Relaxed surfaces of ZnCuGaS3 (P21)

Miller indices refer to the conventional cell with roughly a = 7.5 Å, b = 6.2 Å, c = 10.0 Å, beta = 100.9°. A slab's termination, or an adsorbate's site, needn't be the most stable one. Unless it was free, the lattice is the bulk crystal's, which may come from another functional.

A (101) slab (8 Cu, 8 Ga, 24 S and 8 Zn atoms), relaxed in r2SCAN:
48
Lattice="6.196 0 0 0 13.5159 0 0 0 24.6359" pbc="T T F"
S 0.791 2.696 6.973
Cu 2.895 3.041 7.589
S 3.878 5.046 7.566
S 0.78 12.643 7.893
Zn 5.988 4.417 8.001
Ga 0.109 1.215 8.525
Cu 2.892 12.839 8.509
S 3.954 1.278 8.55
S 0.779 9.084 8.754
Zn 2.915 9.114 9.417
Ga 0.09 11.147 9.443
S 3.965 11.121 9.443
Ga 3.145 5.362 9.657
S 0.853 5.446 9.761
Zn 0.048 7.541 10.325
S 3.921 7.402 10.446
S 0.836 1.808 10.642
Ga 3.136 1.843 10.626
Cu -0.001 3.873 11.227
S 3.906 3.902 11.282
S 0.799 11.675 11.561
Zn 3.139 11.742 11.568
Cu 0.025 0.261 12.115
S 3.935 0.315 12.147
S 0.837 7.974 12.489
Cu 3.123 8.027 12.521
Zn 0.041 10.063 13.068
S 3.897 10.13 13.075
S 0.808 4.386 13.353
Cu 3.098 4.416 13.409
Ga 0.038 6.445 14.009
S 3.934 6.481 13.994
S 0.823 0.887 14.19
Zn 3.146 0.748 14.31
S 3.951 2.843 14.875
Ga 0.047 2.926 14.979
S 0.867 10.683 15.193
Ga 3.188 10.658 15.193
Zn 6.013 12.691 15.218
S 3.877 12.72 15.881
S 0.856 7.011 16.086
Ga 3.207 7.074 16.111
Cu 5.99 8.966 16.127
Zn 2.89 3.872 16.634
S 3.878 9.162 16.743
Cu 5.993 5.248 17.047
S 0.78 3.242 17.07
S 3.889 5.593 17.663

A (100) slab (8 Cu, 8 Ga, 24 S and 8 Zn atoms), relaxed in r2SCAN with the first 16 atoms held:
48
Lattice="6.196 0 0 0 9.9061 0 0 0 28.1448" pbc="T T F"
S 0.808 5.32 12.017
Ga 3.111 5.345 11.993
S 3.895 3.239 12.432
Cu 6.18 3.214 12.413
S 0.815 8.827 13.244
Ga 3.106 8.831 13.221
Cu 6.166 6.719 13.641
S 3.879 6.717 13.673
S 0.761 2.513 14.471
Zn 3.097 2.462 14.479
S 3.859 0.293 14.895
Zn 6.195 0.344 14.887
S 0.781 5.995 15.693
Cu 3.068 5.994 15.725
Ga 0.008 3.881 16.145
S 3.913 3.885 16.122
S 0.76 1.066 7.08
S 3.82 8.528 7.245
Zn 2.915 0.594 7.636
Zn 5.872 9.096 7.818
S 0.744 4.58 8.257
S 3.916 2.406 8.671
Ga 0.042 2.469 8.726
Cu 2.868 4.366 8.85
Cu 3.137 8.163 9.403
S 0.817 8.043 9.515
Ga 0.021 5.922 9.947
S 3.902 6.011 9.952
S 0.759 1.765 10.79
Zn 3.102 1.794 10.795
Zn 0.01 9.493 11.176
S 3.859 9.514 11.166
S 0.793 9.481 16.95
Cu 3.085 9.5 16.983
S 3.902 7.385 17.348
Ga 0.008 7.365 17.365
S 0.779 3.18 18.171
Zn 3.119 3.329 18.254
S 3.896 1.112 18.529
Zn 0.034 1.01 18.658
Cu 5.923 4.77 19.344
Ga 3.184 6.628 19.414
S 0.836 6.72 19.419
S 3.835 4.584 20.02
Ga 2.862 9.888 20.14
Cu 6.061 8.457 20.46
S 0.84 0.523 20.774
S 3.913 8.143 21.004

A (001) slab (8 Cu, 8 Ga, 24 S and 8 Zn atoms), relaxed in r2SCAN:
48
Lattice="6.196 0 0 0 7.5332 0 0 0 31.4478" pbc="T T F"
S 3.795 5.607 6.937
S 3.792 1.855 6.997
Zn 5.897 1.852 7.641
Zn 5.885 5.591 7.642
Ga 3.183 7.478 8.031
Cu 3.159 3.749 8.142
S 0.854 7.49 8.093
S 0.848 3.722 8.272
Cu 6.184 7.499 10.246
S 3.893 0 10.268
S 3.94 3.741 10.334
Ga 0.047 3.76 10.446
Ga 3.158 5.642 11.333
S 0.817 1.829 11.409
Cu 3.11 1.87 11.387
S 0.845 5.673 11.39
S 3.944 1.877 13.545
Cu 0.015 5.64 13.53
S 3.925 5.665 13.496
Ga 0.037 1.885 13.572
S 0.794 3.764 14.627
Zn 3.132 3.778 14.608
S 0.794 7.527 14.605
Zn 3.131 7.531 14.636
Zn 0.033 0.002 16.812
S 3.892 0.007 16.843
Zn 0.034 3.755 16.839
S 3.892 3.769 16.821
Cu 3.113 1.893 17.918
Ga 3.135 5.649 17.876
S 0.846 5.656 17.903
S 0.827 1.868 17.952
S 3.915 5.705 20.039
Ga 0.06 1.891 20.114
S 3.943 1.86 20.058
Cu 0.012 5.663 20.061
Ga 3.145 3.773 21.002
S 0.842 3.792 21.114
S 0.795 0 21.18
Cu 3.086 0.034 21.201
S 3.946 3.811 23.176
Cu 0.061 3.785 23.306
S 3.952 0.043 23.355
Ga 0.085 0.055 23.417
Zn 2.787 1.942 23.806
Zn 2.799 5.681 23.807
S 0.697 1.927 24.51
S 0.694 5.678 24.451

A (40-1) slab (24 Cu, 24 Ga, 72 S and 24 Zn atoms), relaxed in r2SCAN:
144
Lattice="6.196 0 0 0 38.9314 0 0 0 23.6025" pbc="T T F"
S 3.883 8.546 6.719
S 3.947 2.077 6.823
S 3.964 15.12 6.91
S 0.81 24.058 6.932
S 0.686 30.38 6.878
S 0.744 36.657 6.941
S 0.851 4.38 7.044
S 0.847 10.968 7.028
S 0.908 17.435 6.97
S 3.959 21.741 7.14
S 3.896 34.438 7.101
S 3.84 28.034 7.204
Zn 5.937 9.012 7.366
Ga 5.963 2.521 7.542
Cu 3.009 3.978 7.526
Zn 3.015 10.432 7.501
Cu 6.04 15.557 7.527
Ga 2.958 16.914 7.571
Ga 2.797 23.537 7.6
Zn 2.743 29.989 7.567
Cu 2.854 36.371 7.561
Cu 6.082 22.21 7.732
Zn 6.021 28.498 7.675
Ga 6.012 34.825 7.682
Cu 3.208 7.746 8.75
Zn 3.152 1.187 8.8
S 0.89 7.642 8.841
Cu 3.196 14.194 8.848
Zn 0.01 37.814 8.821
S 0.815 1.06 8.874
Ga 0.08 5.533 8.903
S 3.959 5.509 8.862
Ga 0.095 11.982 8.929
S 3.985 11.971 8.903
S 0.89 14.126 8.945
Zn 0.094 18.355 8.895
Cu 6.191 31.142 8.914
S 3.86 37.849 8.918
S 3.954 18.368 9.015
Zn 3.177 20.554 8.952
Cu 0.022 24.74 8.957
S 0.791 33.352 9.041
Ga 3.1 33.481 9.016
S 0.823 20.62 9.053
S 3.916 24.856 9.126
S 0.787 26.984 9.104
Ga 3.092 26.966 9.073
S 3.881 31.333 9.073
Cu 0.012 2.286 10.681
S 3.915 2.289 10.714
S 3.932 8.693 10.74
S 0.846 4.42 10.76
Ga 3.157 4.484 10.755
Zn 0.078 8.721 10.798
S 0.85 10.907 10.812
Zn 3.195 10.936 10.843
S 4.002 15.102 10.838
S 0.887 17.263 10.839
Cu 6.151 34.6 10.787
S 0.798 36.757 10.777
Ga 3.094 36.791 10.806
Ga 0.11 15.107 10.876
Cu 3.176 17.246 10.881
S 3.971 21.588 10.944
S 0.819 23.757 10.931
S 0.744 30.27 10.933
S 3.858 34.602 10.886
Ga 0.067 21.558 10.981
Cu 3.113 23.718 10.976
Zn 0.002 28.023 11.022
S 3.852 28.013 11.003
Zn 3.092 30.208 10.984
S 0.754 1.193 12.6
Zn 3.1 1.183 12.581
Cu 0.015 5.488 12.626
Ga 3.165 7.648 12.621
Zn 6.19 37.929 12.619
S 3.917 5.449 12.671
S 0.873 7.618 12.659
Cu 0.078 11.96 12.721
Ga 3.208 14.099 12.727
S 0.76 33.536 12.717
S 3.842 37.867 12.67
S 3.985 11.943 12.764
S 0.904 14.104 12.765
Zn 0.097 18.27 12.76
S 3.948 18.299 12.79
Zn 3.177 20.485 12.805
Ga 0.059 24.722 12.847
S 3.944 24.786 12.843
Ga 6.192 31.347 12.797
S 3.896 31.38 12.825
Cu 3.053 33.537 12.815
S 0.834 20.513 12.863
S 0.817 26.917 12.889
Cu 3.11 26.92 12.922
S 3.885 2.222 14.498
Ga 6.19 2.24 14.529
S 0.818 4.35 14.477
S 3.921 8.586 14.549
S 0.783 36.805 14.53
Cu 3.12 4.466 14.646
S 0.856 10.838 14.587
Ga 0.002 34.656 14.586
S 3.889 34.786 14.561
Zn 0.079 8.652 14.65
Zn 3.192 10.851 14.707
S 3.988 15.08 14.657
S 0.887 17.235 14.7
Ga 3.193 17.224 14.674
S 0.861 23.697 14.74
Ga 3.178 23.673 14.699
S 3.913 28.146 14.729
S 0.762 30.288 14.685
Cu 3.093 36.995 14.689
Cu 0.098 15.012 14.754
S 3.988 21.564 14.761
Zn 0.054 28.019 14.802
Zn 3.108 30.324 14.781
Cu 0.11 21.46 14.853
Zn 2.923 0.708 15.927
Cu 2.984 6.996 15.871
Ga 2.914 33.312 15.921
Ga 5.895 5.669 16.002
Ga 6.056 12.292 16.032
Cu 5.952 31.767 16.042
Zn 5.841 38.148 16.035
Cu 2.942 13.649 16.076
Zn 6.113 18.774 16.101
Cu 6.107 25.228 16.077
Ga 2.865 26.685 16.061
Zn 2.839 20.194 16.236
S 0.742 1.172 16.398
S 0.861 7.465 16.463
S 0.798 33.7 16.501
S 4.006 11.77 16.632
S 3.945 18.238 16.574
S 3.949 24.826 16.559
S 3.908 5.148 16.67
S 0.866 14.086 16.693
S 3.842 31.481 16.662
S 3.784 37.757 16.724
S 0.849 27.129 16.78
S 0.785 20.66 16.883
